Relaxed point defects in SiGeAg2Li2Zn2O8 (P-4)

Each is one defect in a periodic cell, named by the atoms that it adds and removes. Nearby atoms may have rearranged, and its site needn't be the most stable one. Unless it was free, the lattice is the bulk crystal's, which may come from another functional.

O in place of one Si atom (Ag8Ge4Li8O33Si3Zn8, charge -4), loosely relaxed in r2SCAN:
64
Lattice="-9.7579 0 0 0 -9.7579 0 -4.8789 -4.8789 7.9245" pbc="T T T"
Si -4.874 -4.932 0.063
O -9.742 -1.114 0.207
Ag -7.649 -7.631 0.301
O -4.021 -8.787 0.896
O -5.893 -5.859 0.939
O -8.695 -3.938 0.877
O -5.912 -0.932 0.946
O -0.95 -5.701 0.966
O -3.961 -4.009 1.057
O -1.236 -1.151 1.064
Li -9.655 -2.356 1.757
Zn -2.444 -9.571 1.906
Zn -7.242 -4.797 1.912
Li -4.886 -2.403 1.941
Li -4.826 -7.297 1.956
Zn -2.454 -4.952 1.991
Zn -7.247 -9.797 2.076
O -8.539 -8.39 2.232
Li -9.867 -7.04 2.204
O -1.686 -7.998 2.678
O -3.412 -11.112 2.773
O -11.238 -3.391 2.753
O -8.315 -11.238 2.909
O -6.305 -3.364 2.909
O -6.101 -8.288 2.973
O -3.537 -6.21 2.976
O -8.248 -6.009 3.006
Ag -10.028 -9.617 3.684
Ge -2.397 -12.087 3.849
Ge -7.485 -7.459 3.768
Ag -9.869 -4.693 3.923
Ge -7.332 -12.186 4.028
Ge -2.598 -7.221 4.175
Ag -5.076 -4.931 4.152
Ag -4.834 -9.689 4.269
O -10.853 -6.452 4.812
O -12.733 -8.798 4.867
O -11.064 -11.225 4.971
O -6.361 -11.113 5.039
O -8.367 -8.47 4.993
O -3.368 -3.301 4.951
O -6.624 -6.474 5.072
O -8.411 -3.377 5.065
O -3.49 -6.326 5.65
Li -12.174 -4.787 5.785
Li -7.444 -4.926 5.896
Zn -4.848 -12.226 6.006
Li -7.316 -9.747 6.021
Zn -9.69 -7.432 5.981
Zn -9.767 -12.179 6.098
Li -12.041 -9.906 6.101
Zn -5.218 -6.826 6.355
O -5.947 -3.927 6.357
O -5.743 -8.788 6.923
O -8.962 -5.814 6.94
O -10.814 -13.643 6.983
O -13.68 -10.787 7.026
O -10.635 -8.818 7.042
O -8.797 -10.772 7.078
Ag -12.344 -7.115 7.603
Si -9.851 -14.615 7.912
Ag -6.911 -12.494 7.907
Si -14.593 -9.726 7.901
Ag -7.489 -7.418 7.865

O in place of one Si atom (Ag8Ge4Li8O33Si3Zn8, charge -1, atomic moments summing to 1 μB), loosely relaxed in r2SCAN:
64
Lattice="-9.7579 0 0 0 -9.7579 0 -4.8789 -4.8789 7.9245" pbc="T T T"
O -0.178 -9.697 0.037
Si -9.705 -4.91 0.033
Ag -2.38 -7.297 0.054
Ag -7.539 -7.643 0.398
O -1.058 -0.761 0.846
O -4.037 -8.804 0.899
O -5.871 -5.817 0.915
O -3.914 -3.965 0.913
O -8.717 -3.883 0.857
O -5.947 -0.964 0.881
O -0.914 -5.744 1.059
Li -4.885 -2.467 1.84
Li -9.659 -2.396 1.842
Zn -2.511 -9.543 1.906
Li -4.829 -7.241 1.912
Zn -2.474 -4.88 1.931
Zn -7.253 -4.806 1.869
Zn -7.148 -9.822 2.112
Li -9.903 -7.123 2.243
O -8.527 -8.48 2.344
O -3.415 -11.13 2.73
O -11.22 -3.333 2.729
O -8.216 -11.317 2.942
O -11.421 -8.166 2.92
O -3.483 -6.212 2.91
O -6.063 -8.254 2.957
O -8.259 -6.029 2.976
O -6.217 -3.522 3.006
Ag -9.864 -9.7 3.721
Ge -7.48 -7.456 3.744
Ge -2.428 -12.093 3.842
Ag -9.843 -4.693 3.926
Ag -4.96 -9.93 3.976
Ge -7.275 -2.546 4.066
Ge -2.631 -7.192 4.17
Ag -5.006 -4.937 4.289
O -11.109 -11.168 4.921
O -10.97 -6.384 4.929
O -3.41 -8.6 4.998
O -8.31 -8.415 5.04
O -6.505 -6.492 5.016
O -3.407 -3.318 4.951
O -6.268 -11.348 5.183
O -8.308 -3.47 5.172
O -3.669 -6.154 5.611
Zn -5.036 -7.576 5.751
Li -12.086 -4.805 5.766
Zn -9.802 -12.206 6.023
Li -12.141 -9.83 6.048
Li -7.337 -9.819 6.017
Zn -9.699 -7.408 5.979
Li -7.411 -5.066 5.995
Zn -4.795 -12.299 6.132
O -5.787 -8.929 6.946
O -5.867 -13.8 6.996
O -10.798 -13.646 6.959
O -8.86 -10.751 6.962
O -10.705 -8.786 6.983
O -8.922 -5.848 6.959
O -13.655 -10.85 7.108
Ag -12.471 -7.064 7.516
Ag -7.27 -7.318 7.846
Si -9.78 -9.769 7.905
Si -9.849 -4.878 7.884

O in place of one Si atom (Ag8Ge4Li8O33Si3Zn8, charge -3, atomic moments summing to 0.9 μB), loosely relaxed in r2SCAN:
64
Lattice="-9.7579 0 0 0 -9.7579 0 -4.8789 -4.8789 7.9245" pbc="T T T"
Si -4.877 -4.917 0.052
O -9.837 -1.014 0.141
Ag -7.629 -7.64 0.311
O -3.974 -8.794 0.879
O -5.898 -5.854 0.917
O -8.736 -3.923 0.901
O -5.888 -0.941 0.911
O -0.981 -5.733 0.954
O -3.963 -4.015 1.067
O -1.214 -1.159 1.087
Li -9.664 -2.398 1.8
Li -4.834 -7.281 1.923
Zn -7.25 -4.802 1.895
Li -4.879 -2.422 1.941
Zn -7.235 -9.804 2.023
Zn -2.473 -9.575 1.961
Zn -2.464 -4.958 1.992
O -8.582 -8.444 2.215
Li -9.89 -7.052 2.182
O -1.722 -7.992 2.733
O -3.417 -11.125 2.801
O -11.243 -3.418 2.786
O -8.269 -11.272 2.873
O -6.119 -8.294 2.911
O -8.272 -6.048 2.946
O -6.26 -3.437 2.948
O -3.58 -6.188 3.007
Ag -9.994 -9.636 3.639
Ge -7.488 -7.469 3.738
Ge -12.14 -12.088 3.871
Ag -9.802 -4.696 3.932
Ge -7.299 -12.201 4.013
Ag -4.856 -9.643 4.227
Ge -2.632 -7.201 4.21
Ag -4.998 -4.883 4.269
O -11.03 -11.188 4.942
O -10.92 -6.389 4.872
O -6.316 -11.153 5.047
O -12.802 -8.738 4.961
O -8.367 -8.457 4.98
O -6.601 -6.47 5.006
O -3.324 -3.278 5.016
O -8.352 -3.375 5.094
O -3.57 -6.259 5.655
Li -12.095 -4.8 5.787
Li -7.429 -4.959 5.89
Zn -4.819 -12.202 6.033
Li -7.333 -9.758 6.015
Zn -9.7 -7.422 5.954
Zn -9.755 -12.167 6.078
Li -12.036 -9.888 6.118
Zn -5.258 -6.934 6.331
O -5.841 -4 6.364
O -5.777 -8.796 6.945
O -8.929 -5.808 6.911
O -10.778 -13.626 6.98
O -10.64 -8.785 7.049
O -13.681 -10.778 7.052
O -8.794 -10.75 7.06
Ag -12.412 -7.105 7.593
Ag -6.965 -12.486 7.819
Si -14.614 -9.731 7.918
Ag -7.529 -7.396 7.901
Si -9.82 -4.857 7.891

O in place of one Si atom (Ag8Ge4Li8O33Si3Zn8, charge -5, atomic moments summing to 1 μB), loosely relaxed in r2SCAN:
64
Lattice="-9.7579 0 0 0 -9.7579 0 -4.8789 -4.8789 7.9245" pbc="T T T"
O -9.661 -8.158 0.055
Ag -2.111 -2.041 0.064
Ag -7.819 -1.946 0.056
Ag -7.542 -7.747 0.394
O -3.887 -8.806 0.868
O -5.875 -5.857 0.918
O -0.998 -5.721 0.913
O -3.927 -3.963 0.886
O -5.755 -0.973 0.945
O -8.79 -3.918 0.955
O -10.716 -1.128 1.671
Li -9.833 -7.448 1.781
Zn -2.48 -4.89 1.82
Zn -2.391 -9.704 1.896
Li -4.814 -7.271 1.891
Zn -7.245 -4.77 1.88
Li -4.856 -2.5 1.862
Li -9.638 -2.549 2.118
Zn -7.046 -9.989 2.236
O -8.452 -8.67 2.494
O -3.509 -11.193 2.842
O -11.353 -8.168 2.82
O -8.196 -6.185 2.794
O -8.061 -11.492 2.943
O -6.003 -8.313 2.924
O -3.481 -6.201 2.943
O -11.254 -3.555 2.885
O -6.178 -3.486 2.869
Ge -7.478 -7.574 3.716
Ag -9.739 -9.904 3.762
Ag -9.786 -5.032 3.799
Ge -2.398 -2.377 3.85
Ge -2.516 -7.267 4.02
Ag -4.908 -9.973 4.176
Ag -4.887 -4.994 4.18
Ge -7.127 -2.678 4.236
O -11.159 -11.123 4.949
O -6.559 -6.565 4.94
O -3.447 -8.416 4.977
O -11.136 -6.37 5.047
O -8.61 -3.454 4.967
O -3.288 -3.327 5.033
O -8.416 -8.38 5.085
O -6.527 -11.023 5.166
O -6.153 -3.754 5.483
Li -7.531 -5.075 5.673
Zn -5.023 -7.345 5.883
Li -12.189 -4.836 5.929
Zn -9.83 -12.162 6.018
Li -12.196 -9.708 6.039
Zn -9.777 -7.398 6.034
Li -7.422 -9.711 6.12
Zn -4.686 -12.324 6.21
O -3.858 -5.929 6.264
O -13.678 -10.552 6.905
O -8.865 -5.856 6.923
O -10.719 -13.664 7.008
O -8.877 -10.778 7.009
O -10.743 -8.8 7.018
O -5.862 -8.74 6.999
Ag -6.934 -12.782 7.704
Si -9.799 -9.787 7.914
Si -4.88 -9.704 7.902
Si -9.75 -4.883 7.896

O in place of one Si atom (Ag8Ge4Li8O33Si3Zn8, charge +1, atomic moments summing to 2.8 μB), loosely relaxed in r2SCAN:
64
Lattice="-9.7579 0 0 0 -9.7579 0 -4.8789 -4.8789 7.9245" pbc="T T T"
Si -0.057 -4.862 0.037
Ag -7.308 -2.539 0.012
O -9.523 -0.148 0.025
Ag -2.305 -2.196 0.377
O -8.705 -9.024 0.766
O -3.862 -8.787 0.867
O -1.046 -5.865 0.885
O -5.862 -5.79 0.925
O -3.908 -3.957 0.945
O -5.747 -0.979 0.866
O -8.83 -3.992 1.022
Zn -7.185 -9.903 1.845
Li -9.911 -7.27 1.874
Li -4.879 -7.271 1.863
Zn -2.523 -4.974 1.895
Zn -7.294 -4.876 1.937
Li -4.92 -2.534 1.93
Zn -2.678 -9.674 2.076
Li -9.686 -2.601 2.094
O -10.986 -10.952 2.311
O -6.346 -8.373 2.738
O -8.325 -6.386 2.749
O -8.223 -11.2 2.862
O -3.686 -11.241 2.939
O -11.245 -3.657 2.89
O -11.316 -8.217 2.96
O -6.323 -3.511 2.97
O -3.562 -6.209 3.076
Ag -9.746 -9.733 3.584
Ge -2.309 -2.315 3.74
Ge -7.354 -7.403 3.826
Ag -9.703 -4.955 3.948
Ge -7.273 -12.196 4.021
Ag -4.84 -9.615 4.032
Ge -12.251 -7.213 4.095
Ag -4.812 -4.824 4.451
O -8.43 -8.395 4.857
O -6.352 -6.432 4.939
O -11.197 -11.142 5.009
O -6.345 -11.071 5.027
O -8.414 -3.366 5.013
O -3.296 -3.33 4.967
O -3.476 -8.194 5.21
O -11.171 -6.296 5.152
Zn -4.739 -12.033 5.842
Li -7.389 -4.947 5.835
Zn -9.819 -12.122 5.98
Li -12.169 -9.738 6.01
Li -7.374 -9.712 6.045
Zn -9.693 -7.332 6.009
Li -12.056 -4.716 5.955
Zn -5.003 -7.303 6.084
O -5.844 -3.85 6.146
O -10.626 -13.664 6.946
O -10.636 -8.79 6.937
O -8.734 -5.868 6.942
O -8.816 -10.744 6.989
O -13.739 -10.625 6.956
O -5.884 -8.702 7.101
O -13.613 -5.83 7.066
Ag -7.144 -12.38 7.502
Ag -12.223 -12.176 7.831
Si -9.74 -9.759 7.914
Si -9.689 -4.885 7.859

O in place of one Ge atom (Ag8Ge3Li8O33Si4Zn8, charge +2), loosely relaxed in r2SCAN:
64
Lattice="-9.7579 0 0 0 -9.7579 0 -4.8789 -4.8789 7.9245" pbc="T T T"
Si -4.9 -9.74 0.013
Ag -2.371 -7.299 0.028
Ag -7.289 -2.51 0.095
Si -9.675 -4.967 0.179
Ag -7.407 -7.26 0.522
O -5.929 -5.724 0.844
O -8.861 -8.785 0.871
O -3.972 -3.947 0.888
O -0.95 -0.908 0.915
O -3.876 -8.858 0.961
O -5.823 -0.971 0.97
O -8.729 -4.01 1.121
O -0.93 -5.802 1.189
Li -4.806 -7.217 1.728
Zn -7.4 -9.829 1.861
Zn -2.409 -9.797 1.913
Zn -2.578 -4.844 1.911
Li -4.851 -2.46 1.926
Li -9.781 -2.334 1.918
O -6.427 -8.169 2.083
Li -9.697 -7.404 2.145
Zn -7.213 -4.978 2.204
O -3.495 -6.303 2.849
O -8.324 -11.149 2.903
O -3.473 -11.125 2.935
O -11.212 -8.372 2.902
O -11.304 -3.415 2.891
O -6.276 -3.442 2.945
O -8.393 -6.175 3.18
Ag -5.104 -9.491 3.411
Ag -9.807 -4.816 3.408
Ge -2.481 -7.322 3.901
Ge -7.317 -12.174 3.96
Ge -2.505 -12.15 4.01
Ag -9.671 -9.621 4.126
Ag -5.006 -5.039 4.141
O -7.112 -7.559 4.531
O -3.532 -8.359 4.906
O -11.183 -6.26 4.873
O -8.435 -3.447 4.898
O -11.185 -11.199 5.042
O -6.262 -11.153 4.97
O -3.504 -3.424 5.045
O -8.104 -8.219 5.321
O -6.413 -6.593 5.328
Zn -9.781 -7.162 5.906
Li -7.492 -4.891 5.929
Zn -9.803 -12.253 6.001
Zn -4.897 -12.159 5.982
Li -12.19 -9.766 5.952
Li -12.169 -4.831 5.992
Li -7.174 -9.836 6.083
Zn -4.758 -7.472 6.13
O -5.855 -13.702 6.848
O -10.641 -8.747 6.799
O -8.841 -10.75 6.933
O -13.718 -5.861 6.929
O -10.727 -13.638 7.031
O -8.872 -5.805 6.952
O -5.668 -8.947 7.063
O -13.626 -10.904 7.21
Si -9.78 -9.718 7.799
Ag -7.3 -7.334 7.814
Si -4.922 -4.875 7.825

O in place of one Ge atom (Ag8Ge3Li8O33Si4Zn8, charge -2), loosely relaxed in r2SCAN:
64
Lattice="-9.7579 0 0 0 -9.7579 0 -4.8789 -4.8789 7.9245" pbc="T T T"
Ag -2.434 -7.302 0.049
Si -9.695 -4.941 0.026
Si -0.03 -0.022 0.004
Si -4.968 -9.693 0.071
Ag -7.333 -7.324 0.082
O -3.865 -3.93 0.898
O -1.007 -0.947 0.947
O -8.88 -8.872 1.02
O -3.971 -8.801 1.028
O -5.749 -5.762 0.979
O -0.881 -5.831 1.042
O -8.763 -3.986 0.977
O -5.91 -0.83 1.073
Zn -7.204 -4.825 1.846
Zn -2.464 -9.79 1.895
Li -9.769 -7.442 1.941
Li -4.847 -7.188 1.899
Zn -2.428 -4.855 1.879
Li -9.791 -2.468 1.875
Li -4.852 -2.428 1.888
Zn -7.47 -9.753 2.023
O -6.421 -8.153 2.534
O -8.15 -6.443 2.554
O -8.358 -11.271 2.878
O -3.46 -11.173 2.901
O -11.26 -8.361 2.88
O -3.409 -6.254 2.886
O -11.184 -3.483 2.893
O -6.286 -3.436 2.883
O -7.085 -7.105 3.347
Ag -9.562 -5.064 3.844
Ag -5.076 -9.597 3.861
Ge -2.454 -7.31 3.949
Ge -2.44 -2.451 3.926
Ge -7.324 -2.474 3.954
Ag -9.55 -9.561 4.12
Ag -5.104 -5.092 4.206
O -11.175 -11.204 4.973
O -6.286 -11.24 5.003
O -3.469 -8.312 5.015
O -11.19 -6.311 5.008
O -8.36 -3.443 5.029
O -3.459 -3.45 4.982
O -8.351 -8.451 5.476
O -6.338 -6.215 5.571
Zn -9.702 -7.28 5.935
Zn -9.796 -12.194 5.979
Zn -4.849 -12.223 5.977
Li -12.179 -9.776 5.982
Li -7.27 -9.783 6.033
Zn -4.936 -7.348 5.963
Li -12.212 -4.861 5.998
Li -7.404 -4.859 6.107
O -10.739 -13.617 7.001
O -5.782 -13.597 7.029
O -13.663 -10.781 6.979
O -8.846 -10.799 6.989
O -5.718 -8.932 6.951
O -10.751 -8.831 6.993
O -13.656 -5.811 7.025
O -8.977 -5.755 7.014
Ag -7.313 -7.324 7.596
Si -9.722 -9.736 7.882
Ag -12.152 -7.285 7.851

O in place of one Ge atom (Ag8Ge3Li8O33Si4Zn8, charge -4), loosely relaxed in r2SCAN:
64
Lattice="-9.7579 0 0 0 -9.7579 0 -4.8789 -4.8789 7.9245" pbc="T T T"
Ag -7.247 -7.358 0.104
Si -9.547 -5.001 0.344
Ag -7.226 -2.224 0.33
O -3.73 -8.839 0.75
O -3.817 -3.845 0.934
O -5.517 -1.023 0.914
O -0.985 -0.942 0.897
O -8.976 -8.795 0.992
O -5.652 -5.7 0.963
O -8.775 -3.651 0.973
O -1.094 -5.737 1.112
Li -4.683 -7.218 1.729
O -8.547 -5.958 1.673
Zn -2.445 -9.817 1.863
Li -9.794 -2.364 1.923
Li -9.803 -7.365 2.022
Zn -7.103 -4.775 1.961
Li -4.768 -2.411 1.976
Zn -2.473 -4.788 2.077
O -6.044 -8.289 2.312
Zn -7.674 -9.221 2.371
O -11.366 -8.312 2.832
O -8.268 -11.04 2.944
O -3.484 -6.224 2.945
O -6.234 -3.362 2.934
O -3.381 -11.141 2.995
O -11.149 -3.409 3.008
O -8.553 -7.829 3.681
Ag -4.954 -9.552 3.827
Ag -9.216 -5.227 3.78
Ag -10.096 -9.884 3.922
Ge -7.259 -12.105 3.953
Ge -2.493 -7.26 3.967
Ag -6.272 -7.01 3.987
Ge -12.204 -12.217 4.067
O -11.135 -6.258 4.923
O -6.238 -11.153 5.048
O -8.587 -8.526 5.031
O -3.502 -3.454 5.046
O -8.33 -3.351 4.973
O -3.339 -8.304 5.135
O -11.242 -11.259 5.228
O -6.279 -6.344 5.902
Li -7.111 -9.681 6.036
Zn -9.777 -7.277 5.965
Li -12.216 -4.857 5.976
Li -7.251 -4.807 6.015
Zn -9.693 -12.175 6.061
Zn -4.802 -12.136 6.053
Li -12.195 -9.724 6.166
Zn -4.747 -7.453 6.3
O -8.885 -5.701 6.677
O -5.777 -13.61 6.931
O -8.771 -10.619 6.91
O -10.673 -13.631 6.98
O -10.652 -8.726 6.998
O -13.589 -5.759 7.023
O -13.631 -10.742 7.056
O -5.645 -8.983 7.14
Ag -7.361 -7.372 7.655
Si -9.684 -4.873 7.835
Ag -7.204 -12.078 7.89
Si -9.659 -9.652 7.9
Si -4.899 -4.87 7.876

O in place of one Ge atom (Ag8Ge3Li8O33Si4Zn8, charge +1, atomic moments summing to 2.8 μB), loosely relaxed in r2SCAN:
64
Lattice="-9.7579 0 0 0 -9.7579 0 -4.8789 -4.8789 7.9245" pbc="T T T"
Si -4.923 -9.717 0.026
Si -9.701 -4.949 0.092
Ag -7.317 -2.47 0.056
Ag -7.351 -7.303 0.482
O -8.855 -8.849 0.881
O -5.849 -5.743 0.871
O -3.927 -3.947 0.906
O -0.97 -0.93 0.91
O -3.892 -8.843 0.964
O -8.76 -3.981 1.029
O -5.852 -0.95 0.959
O -0.956 -5.814 1.059
Li -4.826 -7.229 1.816
Zn -7.401 -9.806 1.928
Zn -2.428 -9.793 1.912
Zn -2.488 -4.85 1.912
Li -9.782 -2.414 1.927
Li -4.855 -2.45 1.925
Li -9.779 -7.407 1.968
Zn -7.231 -4.885 2.033
O -6.388 -8.22 2.296
O -8.34 -6.298 2.758
O -8.336 -11.176 2.924
O -3.453 -11.156 2.912
O -11.214 -8.368 2.896
O -3.46 -6.289 2.869
O -11.232 -3.459 2.913
O -6.295 -3.444 2.94
Ag -5.095 -9.547 3.577
Ag -9.691 -4.944 3.678
Ge -2.47 -7.329 3.917
Ge -7.313 -12.181 3.982
Ge -2.467 -12.18 3.976
Ag -9.649 -9.601 4.115
Ag -5.002 -5.048 4.11
O -7.245 -7.411 4.543
O -3.502 -8.357 4.944
O -11.196 -6.293 4.939
O -11.176 -11.199 5.019
O -6.255 -11.167 4.99
O -8.38 -3.435 4.988
O -3.485 -3.434 5.02
O -8.152 -8.17 5.366
O -6.471 -6.504 5.352
Zn -9.801 -12.219 6.003
Zn -4.86 -12.171 5.991
Li -12.203 -9.8 5.979
Zn -9.827 -7.19 6.007
Li -12.196 -4.833 5.994
Li -7.455 -4.839 6.029
Li -7.18 -9.812 6.069
Zn -4.806 -7.45 6.078
O -5.834 -13.704 6.862
O -8.826 -10.714 6.9
O -10.651 -8.768 6.851
O -13.738 -5.865 6.895
O -8.904 -5.766 6.944
O -10.745 -13.604 7.041
O -5.712 -8.905 7.005
O -13.64 -10.848 7.119
Si -9.743 -9.722 7.83
Ag -7.323 -7.313 7.848
Si -4.922 -4.901 7.833
Ag -7.29 -12.186 7.912

O in place of one Ge atom (Ag8Ge3Li8O33Si4Zn8, charge -1, atomic moments summing to 0.9 μB), loosely relaxed in r2SCAN:
64
Lattice="-9.7579 0 0 0 -9.7579 0 -4.8789 -4.8789 7.9245" pbc="T T T"
Ag -2.427 -7.295 0.029
Si -4.968 -9.696 0.072
Ag -7.325 -7.316 0.118
Si -9.692 -4.947 0.061
O -3.793 -3.875 0.822
O -1.045 -0.989 0.87
O -8.908 -8.896 1.019
O -3.955 -8.807 1.014
O -5.707 -5.708 0.989
O -8.758 -3.984 1.007
O -0.889 -5.836 1.064
O -5.903 -0.842 1.075
Zn -2.444 -9.8 1.883
Li -9.77 -7.443 1.937
Li -4.829 -7.187 1.865
Zn -2.437 -4.858 1.895
Zn -7.189 -4.812 1.858
Li -9.795 -2.452 1.89
Li -4.846 -2.426 1.905
Zn -7.463 -9.756 1.983
O -6.425 -8.133 2.542
O -8.127 -6.44 2.558
O -8.344 -11.241 2.911
O -3.452 -11.172 2.89
O -11.252 -8.361 2.878
O -3.451 -6.237 2.909
O -11.192 -3.481 2.892
O -6.268 -3.475 2.955
O -7.125 -7.147 3.373
Ag -5.056 -9.614 3.823
Ag -9.566 -5.029 3.826
Ge -2.462 -7.308 3.927
Ge -2.457 -2.461 3.927
Ge -7.313 -2.461 3.978
Ag -9.609 -9.609 4.187
Ag -5.15 -5.16 4.277
O -11.189 -11.22 4.982
O -6.276 -11.217 5.015
O -3.46 -8.323 5.001
O -11.202 -6.298 4.979
O -3.49 -3.461 4.971
O -8.354 -3.435 5.045
O -8.329 -8.382 5.423
O -6.357 -6.293 5.743
Zn -9.757 -7.269 5.898
Zn -9.801 -12.204 5.995
Zn -4.834 -12.193 5.986
Li -12.185 -9.782 5.988
Li -7.252 -9.783 6.005
Zn -4.85 -7.389 6.015
Li -12.205 -4.846 5.989
Li -7.424 -4.828 6.131
O -10.75 -13.61 7.021
O -5.778 -13.608 6.983
O -13.653 -10.777 7.013
O -8.841 -10.77 6.956
O -5.709 -8.93 6.982
O -10.724 -8.8 6.971
O -13.648 -5.806 6.992
O -8.996 -5.759 6.994
Ag -7.368 -7.362 7.399
Si -9.698 -9.708 7.865
Ag -12.164 -7.292 7.871
Si -4.922 -4.912 7.902

O in place of one Ge atom (Ag8Ge3Li8O33Si4Zn8, charge -3, atomic moments summing to 0.9 μB), loosely relaxed in r2SCAN:
64
Lattice="-9.7579 0 0 0 -9.7579 0 -4.8789 -4.8789 7.9245" pbc="T T T"
Ag -7.253 -7.315 0.105
Ag -7.212 -2.338 0.107
Si -9.577 -4.974 0.331
O -3.772 -8.839 0.825
O -3.863 -3.804 0.918
O -0.962 -0.929 0.928
O -8.846 -8.88 1.043
O -5.704 -5.66 0.965
O -8.783 -3.652 0.975
O -5.752 -0.886 1.018
O -1.136 -5.697 1.071
Li -4.663 -7.165 1.698
O -8.592 -5.953 1.742
Zn -2.424 -9.794 1.885
Zn -7.157 -4.731 1.945
Li -9.763 -2.364 1.938
Li -9.713 -7.416 2.007
Zn -2.517 -4.756 2.045
Li -4.823 -2.386 1.986
Zn -7.327 -9.6 2.072
O -6.037 -8.22 2.27
O -11.304 -8.293 2.849
O -8.244 -11.131 2.94
O -3.498 -6.211 2.943
O -3.409 -11.109 2.981
O -11.177 -3.394 2.985
O -6.225 -3.397 2.963
Ag -9.36 -5.078 3.706
O -8.299 -8.118 3.796
Ag -9.953 -9.857 3.867
Ag -5.006 -9.526 3.856
Ge -2.48 -7.24 3.945
Ag -6.404 -6.969 3.863
Ge -12.211 -12.178 4.044
Ge -7.252 -12.162 3.997
O -11.117 -6.246 4.911
O -8.334 -3.378 5.036
O -11.203 -11.195 5.147
O -6.236 -11.17 5.064
O -3.376 -8.264 5.093
O -3.472 -3.408 5.068
O -8.505 -8.528 5.179
O -6.36 -6.33 5.759
Zn -9.782 -7.241 5.96
Li -12.217 -4.832 5.96
Zn -9.725 -12.155 6.065
Zn -4.797 -12.138 6.075
Li -7.122 -9.75 6.114
Li -12.218 -9.717 6.114
Li -7.302 -4.807 6.109
Zn -4.806 -7.399 6.231
O -10.654 -8.735 6.943
O -8.919 -5.789 6.887
O -10.673 -13.629 6.978
O -5.741 -13.607 7.001
O -8.788 -10.647 6.962
O -13.611 -5.776 6.998
O -13.635 -10.726 7.076
O -5.638 -8.947 7.097
Ag -7.271 -7.359 7.694
Si -14.609 -14.631 7.921
Si -9.75 -14.605 7.921
Ag -7.214 -12.113 7.924
Si -9.686 -9.641 7.9

Li in place of one O atom (Ag8Ge4Li9O31Si4Zn8, charge +1), loosely relaxed in r2SCAN:
64
Lattice="-9.7579 0 0 0 -9.7579 0 -4.8789 -4.8789 7.9245" pbc="T T T"
Si -9.751 -9.767 0.041
Si -0.002 -4.858 0.003
Si -4.9 -9.749 0.065
Ag -7.247 -2.434 0.058
O -5.914 -5.699 0.844
O -8.797 -3.923 0.945
O -3.948 -3.936 0.908
O -8.794 -8.851 0.997
O -3.893 -8.821 0.984
O -0.964 -5.763 0.971
O -0.947 -0.932 0.993
O -5.839 -0.901 1.05
Li -4.946 -7.225 1.412
Zn -2.401 -9.744 1.944
Li -9.697 -7.313 1.928
Zn -2.523 -4.89 1.897
Zn -7.311 -4.811 1.917
Zn -7.323 -9.708 2.014
Li -4.882 -2.505 1.951
Li -9.773 -2.44 1.955
O -3.402 -11.205 2.828
O -8.234 -6.314 2.822
O -8.276 -11.203 2.921
O -11.138 -8.32 2.897
O -6.253 -8.276 2.876
O -3.461 -6.338 2.895
O -11.255 -3.505 2.872
O -6.303 -3.522 3.059
Li -4.665 -7.681 3.525
Ag -9.699 -4.9 3.839
Ag -4.986 -10.094 3.929
Ge -12.098 -7.272 3.945
Ge -2.502 -2.511 3.939
Ge -7.353 -12.226 4.039
Ge -7.12 -7.105 3.996
Ag -9.669 -9.715 4.087
Ag -5.369 -5.265 4.435
O -3.498 -8.288 4.893
O -3.588 -3.517 4.941
O -11.273 -11.262 5.024
O -8.165 -8.132 5.045
O -11.179 -6.284 5.069
O -8.415 -3.421 5.095
O -6.401 -11.257 5.192
Li -12.223 -9.757 5.945
Zn -9.677 -7.247 5.945
Zn -9.844 -12.185 6.012
Zn -4.859 -12.22 6.032
Li -7.318 -9.689 6.005
Li -12.197 -4.844 6.018
Zn -4.755 -7.343 6.122
Li -7.512 -4.646 6.258
O -10.661 -8.724 6.834
O -13.746 -10.685 6.93
O -8.881 -10.693 6.911
O -5.779 -8.759 6.949
O -5.801 -13.713 6.975
O -13.695 -5.829 6.987
O -8.859 -5.803 7.009
O -10.706 -13.65 7.05
Si -9.789 -9.686 7.833
Ag -12.29 -12.176 7.92
Ag -7.305 -12.123 7.914
Ag -7.313 -7.293 7.886

Li in place of one O atom (Ag8Ge4Li9O31Si4Zn8, charge +3), loosely relaxed in r2SCAN:
64
Lattice="-9.7579 0 0 0 -9.7579 0 -4.8789 -4.8789 7.9245" pbc="T T T"
Si -0.071 -4.907 0.026
Ag -7.211 -2.487 0.006
Si -4.861 -0.033 0.021
Si -0.052 -9.794 0.086
O -3.862 -8.878 0.938
O -5.904 -5.777 0.855
O -8.901 -3.873 0.905
O -8.829 -8.892 1.028
O -1.008 -5.82 0.991
O -3.967 -3.995 0.978
O -5.798 -0.974 0.986
O -1.008 -0.966 1.002
Zn -7.413 -4.832 1.708
Zn -7.341 -9.932 1.829
Li -9.911 -7.352 1.827
Li -4.847 -7.418 1.764
Zn -2.458 -4.88 1.922
Li -4.842 -2.428 1.925
Zn -2.473 -9.812 1.992
Li -9.836 -2.456 1.985
O -6.319 -8.368 2.733
O -8.395 -6.26 2.74
O -8.337 -11.218 2.923
O -3.463 -11.229 2.915
O -11.231 -8.347 2.895
O -3.472 -6.373 2.891
O -11.268 -3.496 2.918
O -6.442 -3.533 2.909
Ag -5.058 -5.064 3.212
Ge -7.572 -7.526 3.576
Ag -9.792 -9.777 3.964
Ag -4.922 -9.785 3.986
Ge -2.456 -7.36 3.985
Ag -9.777 -4.867 4.032
Ge -7.374 -2.476 4.012
Ge -2.491 -2.486 3.995
O -3.445 -8.381 5.048
O -11.234 -6.343 5.048
O -11.236 -11.26 5.067
O -6.341 -11.241 5.05
O -8.164 -8.125 5.09
O -3.533 -3.469 5.062
O -8.37 -3.439 5.11
Li -4.684 -4.792 5.548
Zn -9.807 -12.193 6.039
Zn -4.889 -12.093 6.024
Li -12.18 -9.829 6.003
Li -7.304 -9.776 5.983
Zn -9.756 -7.271 5.974
Li -12.026 -4.849 6.002
Li -7.522 -4.635 6.297
Zn -4.553 -7.592 6.382
O -5.765 -13.746 6.919
O -8.835 -10.699 6.902
O -5.862 -8.857 6.941
O -10.642 -8.777 6.863
O -10.67 -13.702 7.012
O -13.728 -10.705 7.019
O -8.835 -5.857 6.961
O -13.784 -5.846 6.953
Ag -12.251 -12.274 7.85
Ag -7.35 -12.167 7.915
Si -9.763 -9.747 7.852
Ag -7.344 -7.353 7.916
